Relaxed structures from a DFT study of these cases:
- pentakis(dimethylamido)tantalum adsorbed on a full inhibitor layer of acetic acid (bound by AcOH → C2H3O2* + ½ H2; 7.6 per nm²) on bare Ru(0001)
- the reaction Ta(NMe2)5 → C10H29N5Ta* + H* (by C-H scission; Ta(NMe2)5 = pentakis(dimethylamido)tantalum) at a full inhibitor layer of acetic acid (bound by AcOH → C2H3O2* + ½ H2; 7.6 per nm²) on bare Ru(0001)
- the reaction Ta(NMe2)5 → Ta(NMe2)4* + NMe2* (Ta(NMe2)5 = pentakis(dimethylamido)tantalum) at a full inhibitor layer of acetic acid (bound by AcOH → C2H3O2* + ½ H2; 7.6 per nm²) on bare Ru(0001)
- the reaction [C2H3O2]* + Ta(NMe2)5 → NMe2* + [C2H3O2]Ta(NMe2)4* (Ta(NMe2)5 = pentakis(dimethylamido)tantalum) at a full inhibitor layer of acetic acid (bound by AcOH → C2H3O2* + ½ H2; 7.6 per nm²) on bare Ru(0001)
- pentakis(dimethylamido)tantalum adsorbed on a full inhibitor layer of acetic acid (bound by AcOH → C2H3O2* + ½ H2; 7.6 per nm²), less one molecule per cell, on bare Ru(0001)
- the reaction Ta(NMe2)5 → C10H29N5Ta* + H* (by C-H scission; Ta(NMe2)5 = pentakis(dimethylamido)tantalum) at a full inhibitor layer of acetic acid (bound by AcOH → C2H3O2* + ½ H2; 7.6 per nm²), less one molecule per cell, on bare Ru(0001)
- the reaction [C2H3O2]* + Ta(NMe2)5 → NMe2* + [C2H3O2]Ta(NMe2)4* (Ta(NMe2)5 = pentakis(dimethylamido)tantalum) at a full inhibitor layer of acetic acid (bound by AcOH → C2H3O2* + ½ H2; 7.6 per nm²), less one molecule per cell, on bare Ru(0001)
- the reaction Ta(NMe2)5 → Ta(NMe2)4* + NMe2* (Ta(NMe2)5 = pentakis(dimethylamido)tantalum) at a full inhibitor layer of acetic acid (bound by AcOH → C2H3O2* + ½ H2; 7.6 per nm²), less one molecule per cell, on bare Ru(0001)

They can include metastable forms and reference structures, such as a clean host or a free molecule. Learned potentials proposed many of the starting structures, and made any amorphous part.

A slab (C34H66N5O24Ru100Ta), relaxed in r2SCAN+rVV10 with the first 50 atoms held:
230
Lattice="13.485 0 0 -6.7425 11.6784 0 0 0 32.5" pbc="T T F"
Ru 0 1.557 6
Ru 2.697 1.557 6
Ru 5.394 1.557 6
Ru 8.091 1.557 6
Ru 10.788 1.557 6
Ru -1.349 3.893 6
Ru 1.348 3.893 6
Ru 4.045 3.893 6
Ru 6.742 3.893 6
Ru 9.439 3.893 6
Ru -2.697 6.229 6
Ru 0 6.229 6
Ru 2.697 6.229 6
Ru 5.394 6.229 6
Ru 8.091 6.229 6
Ru -4.046 8.564 6
Ru -1.349 8.564 6
Ru 1.348 8.564 6
Ru 4.045 8.564 6
Ru 6.742 8.564 6
Ru -5.394 10.9 6
Ru -2.697 10.9 6
Ru 0 10.9 6
Ru 2.697 10.9 6
Ru 5.394 10.9 6
Ru 1.348 0.779 8.126
Ru 4.045 0.779 8.126
Ru 6.742 0.779 8.126
Ru 9.439 0.779 8.126
Ru 12.136 0.779 8.126
Ru 0 3.114 8.126
Ru 2.697 3.114 8.126
Ru 5.394 3.114 8.126
Ru 8.091 3.114 8.126
Ru 10.788 3.114 8.126
Ru -1.349 5.45 8.126
Ru 1.348 5.45 8.126
Ru 4.045 5.45 8.126
Ru 6.742 5.45 8.126
Ru 9.439 5.45 8.126
Ru -2.697 7.786 8.126
Ru 0 7.786 8.126
Ru 2.697 7.786 8.126
Ru 5.394 7.786 8.126
Ru 8.091 7.786 8.126
Ru -4.046 10.121 8.126
Ru -1.349 10.121 8.126
Ru 1.348 10.121 8.126
Ru 4.045 10.121 8.126
Ru 6.742 10.121 8.126
Ru 0.003 1.561 10.248
Ru 4.051 3.889 10.247
Ru -0.004 6.231 10.25
Ru 2.688 6.224 10.241
Ru 5.389 6.223 10.247
Ru 1.35 8.566 10.249
Ru 4.045 8.569 10.243
Ru 2.701 1.552 10.253
Ru 5.4 1.555 10.258
Ru 8.09 1.556 10.256
Ru 10.793 1.56 10.259
Ru -1.348 3.892 10.255
Ru 1.351 3.895 10.252
Ru 6.748 3.894 10.262
Ru 9.442 3.888 10.266
Ru -2.705 6.23 10.25
Ru 8.091 6.221 10.254
Ru -4.044 8.559 10.254
Ru -1.351 8.567 10.256
Ru 6.747 8.566 10.251
Ru -5.403 10.895 10.259
Ru -2.696 10.898 10.259
Ru -0.005 10.899 10.259
Ru 2.696 10.904 10.256
Ru 5.4 10.907 10.251
Ru 5.392 7.781 12.234
Ru 1.353 0.751 12.284
Ru 4.074 0.792 12.296
Ru 6.776 0.751 12.299
Ru 9.485 0.796 12.304
Ru 12.143 0.779 12.292
Ru 0.038 3.114 12.293
Ru 2.681 3.119 12.287
Ru 5.395 3.09 12.296
Ru 8.099 3.122 12.304
Ru 10.824 3.14 12.306
Ru -1.37 5.447 12.28
Ru 4.038 5.445 12.27
Ru 9.4 5.441 12.308
Ru 1.335 5.481 12.291
Ru 6.684 5.472 12.308
Ru -2.693 7.796 12.297
Ru 0.022 7.774 12.285
Ru 2.732 7.801 12.277
Ru 8.082 7.785 12.282
Ru -4.064 10.144 12.3
Ru -1.366 10.095 12.306
Ru 1.337 10.134 12.294
Ru 4.046 10.103 12.281
Ru 6.726 10.075 12.306
O 1.399 0.583 14.34
O 12.014 0.753 14.342
O -1.451 5.334 14.332
O 4.105 5.452 14.317
O 0.174 7.64 14.339
O 7.958 7.85 14.333
O -2.63 7.957 14.348
O 6.958 0.571 14.356
O 9.768 0.844 14.37
O 4.226 0.938 14.363
O 5.339 2.885 14.362
O 0.267 3.103 14.355
O 2.509 3.144 14.353
O 8.131 3.307 14.357
O 11.014 3.339 14.389
O 9.143 5.315 14.372
O 6.338 5.604 14.421
O 1.293 5.698 14.357
O 2.997 7.922 14.354
O 6.659 9.682 14.396
O -1.48 9.89 14.37
O 4.023 9.91 14.355
O 1.283 10.279 14.366
O -4.166 10.359 14.389
C 10.901 0.818 14.929
C 4.844 1.876 14.933
C 1.389 3.114 14.928
C -1.934 4.34 14.936
C 8.56 4.345 14.932
C 5.194 5.478 14.944
C 0.788 6.705 14.919
C 7.283 8.722 14.936
C -2.076 8.927 14.929
C 3.556 8.895 14.931
C -4.743 11.335 14.943
C 0.789 11.289 14.937
C 10.929 0.85 16.43
C 5.013 1.781 16.424
C 1.381 3.127 16.429
C -1.874 4.402 16.432
C 8.375 4.395 16.422
C 5.078 5.336 16.437
C 0.923 6.821 16.41
C 7.188 8.556 16.428
C 3.71 8.807 16.425
C -2.102 8.917 16.43
C 0.866 11.343 16.434
C -4.747 11.417 16.442
H 6.468 7.762 16.628
H 2.652 0.553 16.743
H 4.925 0.746 16.744
H 5.991 2.173 16.699
H 7.361 4.084 16.657
H 5.22 4.285 16.679
H -0.836 4.499 16.739
H 1.815 6.299 16.747
H 3.908 7.776 16.715
H 0.981 7.873 16.681
H 7.668 0.698 16.769
H 11.888 1.23 16.776
H 10.108 1.458 16.807
H 0.563 2.511 16.802
H 2.329 2.779 16.829
H 1.229 4.155 16.761
H -2.408 5.294 16.764
H 8.564 5.397 16.802
H 4.075 5.618 16.754
H 8.151 8.234 16.822
H -2.919 8.291 16.788
H -1.158 8.501 16.788
H 4.516 9.454 16.761
H -2.197 9.933 16.814
H 1.73 10.789 16.789
H -0.035 10.885 16.848
H 4.056 11.512 16.805
H -5.755 11.655 16.782
H 4.249 2.376 16.928
H 11.189 3.514 16.891
H 9.054 3.686 16.895
H 0.045 6.392 16.899
H 2.78 9.108 16.908
H 6.851 9.467 16.914
H -4.4 10.493 16.893
H 5.836 5.907 16.97
H 0.501 9.176 18.551
H 2.105 5.008 18.838
H 3.173 6.423 18.753
H -1.899 7.149 18.772
H -0.405 3.014 18.866
H -3.06 5.816 18.912
H 1.812 8.145 19.149
H -1.672 4.113 19.431
C 2.779 5.638 19.42
C -2.583 6.647 19.456
C 1.01 8.812 19.456
H 3.645 5.028 19.724
H -3.389 7.351 19.716
H -1.521 9.391 19.701
C -0.856 3.475 19.757
H 1.688 2.904 19.921
H 1.452 9.697 19.94
N 0.076 8.139 20.338
H -1.269 2.654 20.362
N 0.131 4.229 20.509
N -1.884 6.185 20.63
N 2.101 6.202 20.56
C -1.019 9.054 20.621
H 3.433 7.853 20.71
C 1.237 3.338 20.826
H 10.228 4.607 21.01
Ta 0.114 6.209 21.018
H -0.637 9.957 21.121
C 3.009 7.04 21.32
H -1.763 8.591 21.267
H 0.878 2.494 21.434
H 2.015 3.858 21.382
C -2.787 5.467 21.51
H 3.856 6.448 21.699
H 9.884 6.125 21.85
H 2.503 7.493 22.173
H -2.261 5.094 22.39
N 0.144 6.293 22.991
H -0.122 8.375 23.1
H 0.419 4.227 23.265
C -0.007 7.514 23.757
C 0.311 5.138 23.852
H -0.887 7.461 24.414
H 0.87 7.687 24.397
H -0.557 5.016 24.516
H 1.2 5.247 24.49

A slab (C34H66N5O24Ru100Ta), relaxed in r2SCAN+rVV10 with the first 50 atoms held:
230
Lattice="13.485 0 0 -6.7425 11.6784 0 0 0 32.5" pbc="T T F"
Ru 0 1.557 6
Ru 2.697 1.557 6
Ru 5.394 1.557 6
Ru 8.091 1.557 6
Ru 10.788 1.557 6
Ru -1.349 3.893 6
Ru 1.348 3.893 6
Ru 4.045 3.893 6
Ru 6.742 3.893 6
Ru 9.439 3.893 6
Ru -2.697 6.229 6
Ru 0 6.229 6
Ru 2.697 6.229 6
Ru 5.394 6.229 6
Ru 8.091 6.229 6
Ru -4.046 8.564 6
Ru -1.349 8.564 6
Ru 1.348 8.564 6
Ru 4.045 8.564 6
Ru 6.742 8.564 6
Ru -5.394 10.9 6
Ru -2.697 10.9 6
Ru 0 10.9 6
Ru 2.697 10.9 6
Ru 5.394 10.9 6
Ru 1.348 0.779 8.126
Ru 4.045 0.779 8.126
Ru 6.742 0.779 8.126
Ru 9.439 0.779 8.126
Ru 12.136 0.779 8.126
Ru 0 3.114 8.126
Ru 2.697 3.114 8.126
Ru 5.394 3.114 8.126
Ru 8.091 3.114 8.126
Ru 10.788 3.114 8.126
Ru -1.349 5.45 8.126
Ru 1.348 5.45 8.126
Ru 4.045 5.45 8.126
Ru 6.742 5.45 8.126
Ru 9.439 5.45 8.126
Ru -2.697 7.786 8.126
Ru 0 7.786 8.126
Ru 2.697 7.786 8.126
Ru 5.394 7.786 8.126
Ru 8.091 7.786 8.126
Ru -4.046 10.121 8.126
Ru -1.349 10.121 8.126
Ru 1.348 10.121 8.126
Ru 4.045 10.121 8.126
Ru 6.742 10.121 8.126
Ru 0.003 1.561 10.247
Ru 4.05 3.889 10.247
Ru 2.687 6.223 10.24
Ru 5.389 6.223 10.246
Ru 1.349 8.567 10.249
Ru 4.045 8.569 10.241
Ru 6.748 8.566 10.25
Ru 5.4 10.908 10.25
Ru 2.701 1.552 10.255
Ru 5.399 1.555 10.257
Ru 8.09 1.556 10.254
Ru 10.793 1.561 10.259
Ru -1.348 3.893 10.255
Ru 1.352 3.895 10.251
Ru 6.748 3.894 10.259
Ru 9.442 3.888 10.265
Ru -2.704 6.229 10.25
Ru -0.004 6.231 10.25
Ru 8.092 6.222 10.253
Ru -4.044 8.558 10.254
Ru -1.35 8.567 10.257
Ru -5.402 10.895 10.259
Ru -2.696 10.897 10.259
Ru -0.005 10.898 10.259
Ru 2.695 10.904 10.255
Ru 5.392 7.782 12.231
Ru 1.353 0.749 12.286
Ru 4.075 0.792 12.297
Ru 6.776 0.752 12.295
Ru 9.485 0.796 12.301
Ru 12.143 0.779 12.289
Ru 0.037 3.113 12.289
Ru 2.679 3.118 12.288
Ru 5.394 3.09 12.293
Ru 8.097 3.123 12.299
Ru 10.823 3.141 12.307
Ru -1.37 5.447 12.281
Ru 4.038 5.445 12.27
Ru 9.399 5.442 12.307
Ru 1.336 5.48 12.289
Ru 6.684 5.471 12.301
Ru -2.693 7.796 12.297
Ru 0.024 7.774 12.287
Ru 2.733 7.802 12.274
Ru 8.081 7.785 12.283
Ru -4.064 10.143 12.297
Ru -1.366 10.095 12.308
Ru 1.337 10.135 12.294
Ru 4.046 10.104 12.277
Ru 6.725 10.076 12.304
O 1.402 0.573 14.347
O 6.956 0.581 14.349
O 12.014 0.753 14.339
O 0.257 3.095 14.348
O -1.451 5.335 14.334
O 4.116 5.461 14.321
O 0.189 7.636 14.343
O 2.997 7.927 14.348
O 7.946 7.851 14.338
O 4.018 9.917 14.349
O 9.769 0.848 14.369
O 4.228 0.943 14.367
O 5.337 2.893 14.358
O 2.499 3.139 14.357
O 8.13 3.303 14.351
O 11.012 3.341 14.395
O 9.142 5.312 14.371
O 6.351 5.6 14.406
O 1.304 5.692 14.354
O -2.625 7.952 14.35
O 6.653 9.687 14.39
O -1.478 9.886 14.373
O -4.162 10.35 14.381
O 1.281 10.289 14.369
C 10.903 0.819 14.927
C 4.842 1.886 14.934
C 1.376 3.096 14.927
C -1.932 4.342 14.94
C 8.56 4.339 14.928
C 5.21 5.488 14.939
C 0.805 6.7 14.92
C 7.266 8.723 14.935
C -2.067 8.92 14.934
C 3.544 8.907 14.926
C -4.739 11.321 14.943
C 0.788 11.302 14.935
C 10.935 0.849 16.428
C 5.004 1.804 16.426
C 1.366 3.077 16.428
C -1.856 4.405 16.438
C 8.381 4.378 16.419
C 5.11 5.375 16.434
C 0.934 6.807 16.411
C 7.141 8.556 16.425
C 3.671 8.833 16.421
C -2.082 8.906 16.436
C -4.726 11.384 16.443
C 0.867 11.369 16.431
H 6.383 7.795 16.615
H 2.757 0.443 16.747
H 5.964 2.233 16.708
H 7.374 4.048 16.658
H 5.14 4.316 16.687
H -0.814 4.524 16.723
H 3.809 7.801 16.733
H 1.036 7.854 16.689
H 1.042 0.034 16.802
H 7.586 0.725 16.764
H 4.953 0.768 16.751
H 11.889 1.248 16.769
H 10.104 1.44 16.811
H 0.459 2.601 16.797
H 2.239 2.556 16.808
H 1.403 4.108 16.787
H -2.401 5.287 16.778
H 8.558 5.38 16.805
H 4.151 5.763 16.772
H 1.793 6.24 16.767
H 8.082 8.194 16.836
H -2.876 8.255 16.8
H -1.122 8.521 16.785
H 4.503 9.444 16.762
H -2.206 9.917 16.821
H 1.779 10.893 16.78
H 4.089 11.509 16.802
H 4.215 2.373 16.921
H 11.229 3.51 16.904
H 9.076 3.677 16.883
H 5.936 5.866 16.942
H 0.028 6.423 16.88
H 2.752 9.193 16.884
H 6.833 9.48 16.906
H -4.46 10.425 16.876
H 0.013 10.835 16.853
H 3.21 3.977 18.473
H 0.936 9.29 18.535
H 0.188 4.991 18.909
H -1.179 6.119 18.963
H 3.918 8.196 19.083
H 5.289 7.078 19.165
H -0.069 7.974 19.156
H 4.204 5.196 19.279
C 0.538 8.826 19.449
C 3.552 4.344 19.451
H 1.302 3.056 19.562
C -0.571 5.421 19.562
C 4.643 7.746 19.758
H 2.779 10.106 19.751
H 4.147 3.535 19.901
H -1.252 4.616 19.879
H -0.116 9.578 19.918
H 5.297 8.542 20.147
N 2.43 4.699 20.301
N 1.609 8.433 20.346
C 1.628 3.505 20.512
N 0.038 6.084 20.69
C 2.391 9.618 20.659
N 3.976 7.035 20.823
H -1.558 7.466 20.928
H 2.219 2.74 21.037
Ta 1.999 6.552 21.039
H 0.741 3.723 21.103
H 5.566 5.655 21.113
H 1.764 10.361 21.171
H 3.238 9.377 21.298
C -0.99 6.717 21.5
C 4.959 6.383 21.672
H -1.714 5.972 21.86
H 5.655 7.121 22.097
H -0.553 7.218 22.364
H 4.475 5.854 22.494
N 1.939 6.512 23.012
H 1.161 4.566 23.126
H 2.724 8.444 23.254
C 1.452 5.387 23.781
C 2.359 7.612 23.855
H 0.577 5.668 24.384
H 2.223 5.016 24.471
H 3.167 7.302 24.532
H 1.529 7.977 24.475

A slab (C32H63N5O22Ru100Ta), relaxed in r2SCAN+rVV10 with the first 50 atoms held:
223
Lattice="13.485 0 0 -6.7425 11.6784 0 0 0 32.5" pbc="T T F"
Ru 0 1.557 6
Ru 2.697 1.557 6
Ru 5.394 1.557 6
Ru 8.091 1.557 6
Ru 10.788 1.557 6
Ru -1.349 3.893 6
Ru 1.348 3.893 6
Ru 4.045 3.893 6
Ru 6.742 3.893 6
Ru 9.439 3.893 6
Ru -2.697 6.229 6
Ru 0 6.229 6
Ru 2.697 6.229 6
Ru 5.394 6.229 6
Ru 8.091 6.229 6
Ru -4.046 8.564 6
Ru -1.349 8.564 6
Ru 1.348 8.564 6
Ru 4.045 8.564 6
Ru 6.742 8.564 6
Ru -5.394 10.9 6
Ru -2.697 10.9 6
Ru 0 10.9 6
Ru 2.697 10.9 6
Ru 5.394 10.9 6
Ru 1.348 0.779 8.126
Ru 4.045 0.779 8.126
Ru 6.742 0.779 8.126
Ru 9.439 0.779 8.126
Ru 12.136 0.779 8.126
Ru 0 3.114 8.126
Ru 2.697 3.114 8.126
Ru 5.394 3.114 8.126
Ru 8.091 3.114 8.126
Ru 10.788 3.114 8.126
Ru -1.349 5.45 8.126
Ru 1.348 5.45 8.126
Ru 4.045 5.45 8.126
Ru 6.742 5.45 8.126
Ru 9.439 5.45 8.126
Ru -2.697 7.786 8.126
Ru 0 7.786 8.126
Ru 2.697 7.786 8.126
Ru 5.394 7.786 8.126
Ru 8.091 7.786 8.126
Ru -4.046 10.121 8.126
Ru -1.349 10.121 8.126
Ru 1.348 10.121 8.126
Ru 4.045 10.121 8.126
Ru 6.742 10.121 8.126
Ru 0.004 1.563 10.248
Ru -2.704 6.227 10.249
Ru 2.689 6.226 10.25
Ru 5.389 6.225 10.248
Ru -4.045 8.556 10.245
Ru 4.047 8.565 10.244
Ru 6.746 8.563 10.243
Ru -5.395 10.899 10.243
Ru 5.396 10.907 10.241
Ru 2.702 1.554 10.258
Ru 5.4 1.553 10.263
Ru 8.089 1.555 10.26
Ru 10.79 1.561 10.262
Ru -1.349 3.892 10.258
Ru 1.352 3.897 10.257
Ru 4.052 3.889 10.253
Ru 6.747 3.895 10.263
Ru 9.438 3.889 10.269
Ru -0.002 6.23 10.254
Ru 8.087 6.227 10.255
Ru -1.35 8.566 10.257
Ru 1.352 8.567 10.254
Ru -2.698 10.896 10.258
Ru -0.003 10.899 10.262
Ru 2.699 10.903 10.259
Ru 5.429 7.802 12.246
Ru 6.73 10.089 12.249
Ru 1.349 0.738 12.287
Ru 6.772 0.748 12.308
Ru 4.064 0.783 12.304
Ru 9.482 0.789 12.309
Ru 12.14 0.776 12.289
Ru 0.035 3.111 12.295
Ru 2.677 3.121 12.293
Ru 5.392 3.082 12.303
Ru 8.096 3.125 12.308
Ru 10.817 3.142 12.312
Ru -1.372 5.445 12.283
Ru 4.045 5.449 12.281
Ru 1.337 5.482 12.303
Ru 6.689 5.49 12.315
Ru 9.393 5.453 12.309
Ru -2.704 7.79 12.292
Ru 0.023 7.775 12.29
Ru 2.74 7.806 12.29
Ru 8.065 7.796 12.27
Ru -4.097 10.114 12.288
Ru -1.377 10.093 12.305
Ru 1.342 10.133 12.299
Ru 4.076 10.093 12.289
O 12.006 0.743 14.348
O -1.452 5.335 14.334
O 4.138 5.465 14.333
O 0.166 7.645 14.343
O -2.674 7.94 14.347
O 1.326 0.478 14.357
O 6.928 0.545 14.368
O 9.761 0.822 14.375
O 4.176 0.923 14.379
O 5.306 2.868 14.365
O 0.248 3.071 14.358
O 2.486 3.118 14.36
O 8.135 3.324 14.358
O 11.006 3.345 14.405
O 9.124 5.347 14.383
O 6.371 5.64 14.417
O 1.293 5.706 14.376
O 3.01 7.95 14.376
O -1.549 9.888 14.363
O 4.194 9.851 14.371
O -4.4 10.16 14.363
O 1.284 10.268 14.373
C 10.892 0.802 14.934
C 4.762 1.887 14.944
C 1.368 3.044 14.935
C -1.921 4.339 14.945
C 8.556 4.361 14.938
C 0.776 6.711 14.932
C -2.145 8.927 14.926
C 3.648 8.87 14.95
C -4.971 11.131 14.936
C 0.73 11.245 14.947
C 5.229 5.532 14.953
C 10.911 0.828 16.435
C 4.831 1.881 16.444
C 1.376 2.921 16.431
C -1.801 4.396 16.441
C 8.394 4.39 16.431
C 0.874 6.833 16.426
C 3.821 8.791 16.443
C -2.219 8.971 16.423
C -5.176 11.036 16.419
C 0.698 11.251 16.448
C 5.151 5.51 16.453
H 5.872 2 16.748
H 2.151 2.222 16.735
H 7.463 3.896 16.696
H -0.755 4.551 16.695
H 1.127 7.862 16.678
H 4.835 9.093 16.708
H -2.488 9.978 16.741
H -6.18 11.385 16.662
H 7.889 0.497 16.814
H 4.434 0.951 16.847
H 11.879 1.175 16.793
H 10.111 1.467 16.806
H 0.409 2.581 16.793
H 4.262 2.725 16.835
H 5.563 4.569 16.814
H -2.366 5.257 16.802
H 8.409 5.415 16.799
H 4.113 5.586 16.768
H 1.625 6.153 16.823
H 3.615 7.789 16.806
H -2.943 8.248 16.793
H -1.232 8.742 16.83
H -5.028 10.013 16.757
H -0.342 11.223 16.775
H 4 11.495 16.807
H 2.28 0.007 16.931
H 11.327 3.486 16.913
H 9.207 3.83 16.891
H 1.61 3.895 16.868
H 5.747 6.318 16.877
H -0.097 6.607 16.869
H 3.129 9.487 16.92
H 1.224 10.39 16.853
H 7.482 7.709 17.658
H 7.117 9.263 18.426
H -3.694 6.732 18.629
H 6.024 7.881 18.647
C 7.08 8.183 18.569
H -1.932 6.902 18.702
H -2.134 11.331 19.004
H 0.389 0.141 19.082
H -1.924 9.572 19.098
H 7.851 5.744 19.204
C -2.833 6.674 19.293
H 2.092 0.228 19.564
H -2.728 5.633 19.638
C -1.966 10.485 19.691
N 7.815 7.802 19.752
C 1.08 0.074 19.936
C 7.605 6.4 20.054
H 5.668 10.235 20.056
H -0.978 10.646 20.15
H 6.551 6.215 20.308
N -2.974 7.593 20.4
H 0.826 0.906 20.612
H -0.878 7.897 20.565
N -5.776 10.473 20.6
N -3 10.391 20.693
H 8.218 6.085 20.9
Ta -4.426 8.958 20.859
C 6.318 10.224 20.944
H 3.695 0.813 21.023
C -1.746 7.609 21.178
H 6.203 9.254 21.43
H -1.534 6.611 21.589
H 5.942 10.998 21.628
C -2.969 11.541 21.573
H -1.819 8.311 22.01
H -2.025 11.573 22.135
H -3.791 11.509 22.29
H 9.624 6.626 22.711
N -4.709 8.548 22.781
H -5.628 10.38 23.253
C 9.129 7.291 23.417
C -5.326 9.452 23.736
H 8.237 6.783 23.807
H 7.267 8.995 24.188
H -3.676 7.458 24.265
H -4.632 9.695 24.552

A slab (C32H63N5O22Ru100Ta), relaxed in r2SCAN+rVV10 with the first 50 atoms held:
223
Lattice="13.485 0 0 -6.7425 11.6784 0 0 0 32.5" pbc="T T F"
Ru 0 1.557 6
Ru 2.697 1.557 6
Ru 5.394 1.557 6
Ru 8.091 1.557 6
Ru 10.788 1.557 6
Ru -1.349 3.893 6
Ru 1.348 3.893 6
Ru 4.045 3.893 6
Ru 6.742 3.893 6
Ru 9.439 3.893 6
Ru -2.697 6.229 6
Ru 0 6.229 6
Ru 2.697 6.229 6
Ru 5.394 6.229 6
Ru 8.091 6.229 6
Ru -4.046 8.564 6
Ru -1.349 8.564 6
Ru 1.348 8.564 6
Ru 4.045 8.564 6
Ru 6.742 8.564 6
Ru -5.394 10.9 6
Ru -2.697 10.9 6
Ru 0 10.9 6
Ru 2.697 10.9 6
Ru 5.394 10.9 6
Ru 1.348 0.779 8.126
Ru 4.045 0.779 8.126
Ru 6.742 0.779 8.126
Ru 9.439 0.779 8.126
Ru 12.136 0.779 8.126
Ru 0 3.114 8.126
Ru 2.697 3.114 8.126
Ru 5.394 3.114 8.126
Ru 8.091 3.114 8.126
Ru 10.788 3.114 8.126
Ru -1.349 5.45 8.126
Ru 1.348 5.45 8.126
Ru 4.045 5.45 8.126
Ru 6.742 5.45 8.126
Ru 9.439 5.45 8.126
Ru -2.697 7.786 8.126
Ru 0 7.786 8.126
Ru 2.697 7.786 8.126
Ru 5.394 7.786 8.126
Ru 8.091 7.786 8.126
Ru -4.046 10.121 8.126
Ru -1.349 10.121 8.126
Ru 1.348 10.121 8.126
Ru 4.045 10.121 8.126
Ru 6.742 10.121 8.126
Ru 2.688 6.225 10.249
Ru 5.388 6.224 10.25
Ru -4.05 8.557 10.241
Ru 4.049 8.568 10.245
Ru 6.741 8.56 10.241
Ru -5.399 10.899 10.249
Ru -2.694 10.9 10.244
Ru 0.009 1.56 10.256
Ru 2.702 1.556 10.255
Ru 5.399 1.553 10.26
Ru 8.089 1.556 10.259
Ru 10.79 1.562 10.261
Ru -1.349 3.89 10.259
Ru 1.35 3.899 10.258
Ru 4.052 3.891 10.252
Ru 6.748 3.895 10.26
Ru 9.44 3.889 10.269
Ru -2.703 6.227 10.25
Ru -0.003 6.231 10.255
Ru 8.091 6.225 10.252
Ru -1.349 8.565 10.255
Ru 1.35 8.566 10.254
Ru -0.002 10.898 10.262
Ru 2.7 10.904 10.259
Ru 5.401 10.903 10.251
Ru 5.414 7.79 12.244
Ru -4.056 10.107 12.238
Ru 1.359 0.729 12.295
Ru 6.77 0.749 12.306
Ru 4.058 0.78 12.301
Ru 9.48 0.793 12.305
Ru 12.134 0.782 12.289
Ru 0.035 3.108 12.301
Ru 2.676 3.121 12.291
Ru 5.392 3.084 12.299
Ru 8.094 3.127 12.305
Ru 10.817 3.142 12.314
Ru -1.372 5.444 12.282
Ru 4.043 5.45 12.282
Ru 1.333 5.486 12.306
Ru 6.689 5.487 12.307
Ru 9.393 5.454 12.309
Ru -2.718 7.796 12.289
Ru 0.016 7.78 12.291
Ru 2.737 7.806 12.288
Ru 8.083 7.791 12.262
Ru -1.384 10.098 12.304
Ru 1.343 10.134 12.298
Ru 4.066 10.098 12.285
Ru 6.768 10.1 12.294
O 11.993 0.763 14.347
O -1.462 5.344 14.336
O 4.141 5.471 14.337
O 0.131 7.649 14.346
O 1.382 0.398 14.369
O 6.922 0.551 14.365
O 9.748 0.834 14.375
O 4.175 0.929 14.366
O 5.304 2.875 14.361
O 0.254 3.051 14.375
O 2.492 3.124 14.353
O 8.126 3.329 14.355
O 11.002 3.352 14.41
O 9.12 5.35 14.383
O 1.274 5.717 14.381
O 6.372 5.689 14.406
O 2.995 7.947 14.374
O -2.776 7.996 14.358
O -1.617 9.924 14.381
O 4.135 9.876 14.354
O 7.049 10.102 14.375
O 1.264 10.266 14.374
C 10.878 0.821 14.934
C 4.757 1.891 14.935
C 1.381 3.039 14.94
C -1.934 4.351 14.949
C 8.551 4.362 14.937
C 0.739 6.713 14.936
C 3.612 8.888 14.94
C -2.206 8.959 14.944
C -5.864 11.074 14.947
C 0.718 11.249 14.946
C 5.233 5.571 14.95
C 10.915 0.856 16.433
C 4.813 1.879 16.435
C 1.421 2.901 16.435
C -1.831 4.419 16.446
C 8.39 4.384 16.429
C 0.81 6.827 16.432
C 3.8 8.828 16.43
C -2.261 8.972 16.443
C -5.75 11.026 16.444
C 0.681 11.258 16.447
C 5.162 5.563 16.451
H 2.04 2.042 16.687
H 7.404 4.003 16.682
H -0.787 4.573 16.713
H 1.15 7.83 16.69
H 4.85 9.023 16.658
H -4.747 11.328 16.748
H 7.853 0.512 16.814
H 4.433 0.937 16.826
H 10.026 1.344 16.829
H 11.814 1.374 16.761
H 5.846 2.026 16.753
H 4.213 2.702 16.825
H 0.424 2.764 16.844
H 5.429 4.567 16.803
H -2.397 5.283 16.797
H 8.526 5.39 16.821
H 4.146 5.779 16.773
H -0.191 6.7 16.848
H 3.5 7.864 16.828
H -2.813 8.109 16.807
H -1.243 8.958 16.836
H -2.737 9.892 16.79
H 7.507 10.032 16.821
H -0.36 11.218 16.768
H 4.215 11.512 16.81
H 0.287 0.064 16.868
H 11.284 3.516 16.921
H 9.125 3.714 16.876
H 1.885 3.79 16.868
H 1.481 6.081 16.852
H 5.868 6.273 16.879
H 3.208 9.612 16.904
H 1.218 10.406 16.857
H 7.386 7.901 17.567
H -4.557 7.979 18.43
C 7.879 7.703 18.533
H 7.818 6.617 18.698
H 5.772 10.31 18.681
H 3.068 0.928 18.85
H 12.404 0.379 18.95
H 5.299 8.079 18.872
H 1.332 0.685 19.101
H -2.18 8.207 19.188
C 5.577 11.072 19.434
H -2.377 9.943 19.479
C 2.28 0.841 19.614
N 7.257 8.427 19.621
C 5.89 7.975 19.794
H 4.529 10.98 19.762
C -2.359 8.968 19.962
H 2.239 1.811 20.133
H 5.866 6.91 20.067
H -3.523 6.629 20.292
N 6.498 10.954 20.538
N -4.189 11.441 20.542
H 4.629 0.216 20.608
H 5.384 8.54 20.577
H -1.493 8.93 20.641
N -3.597 8.716 20.662
Ta -5.331 9.788 20.828
H -0.268 1.355 20.952
C -3.619 7.338 21.127
C 3.772 0.041 21.276
C 13.046 0.39 21.451
H 8.937 7.114 21.653
H 12.016 0.405 21.837
H -2.781 7.141 21.813
H 3.656 0.947 21.889
H -2.712 10.892 21.937
H 0.242 0.327 22.301
H 5.741 9.539 22.647
N 7.836 9.412 22.754
H -3.622 9.219 23.274
C 6.523 9.31 23.367
C -4.606 9.184 23.738
H 6.349 8.299 23.761
H -4.725 8.202 24.216
H 6.43 10.009 24.21
H -4.643 9.941 24.533
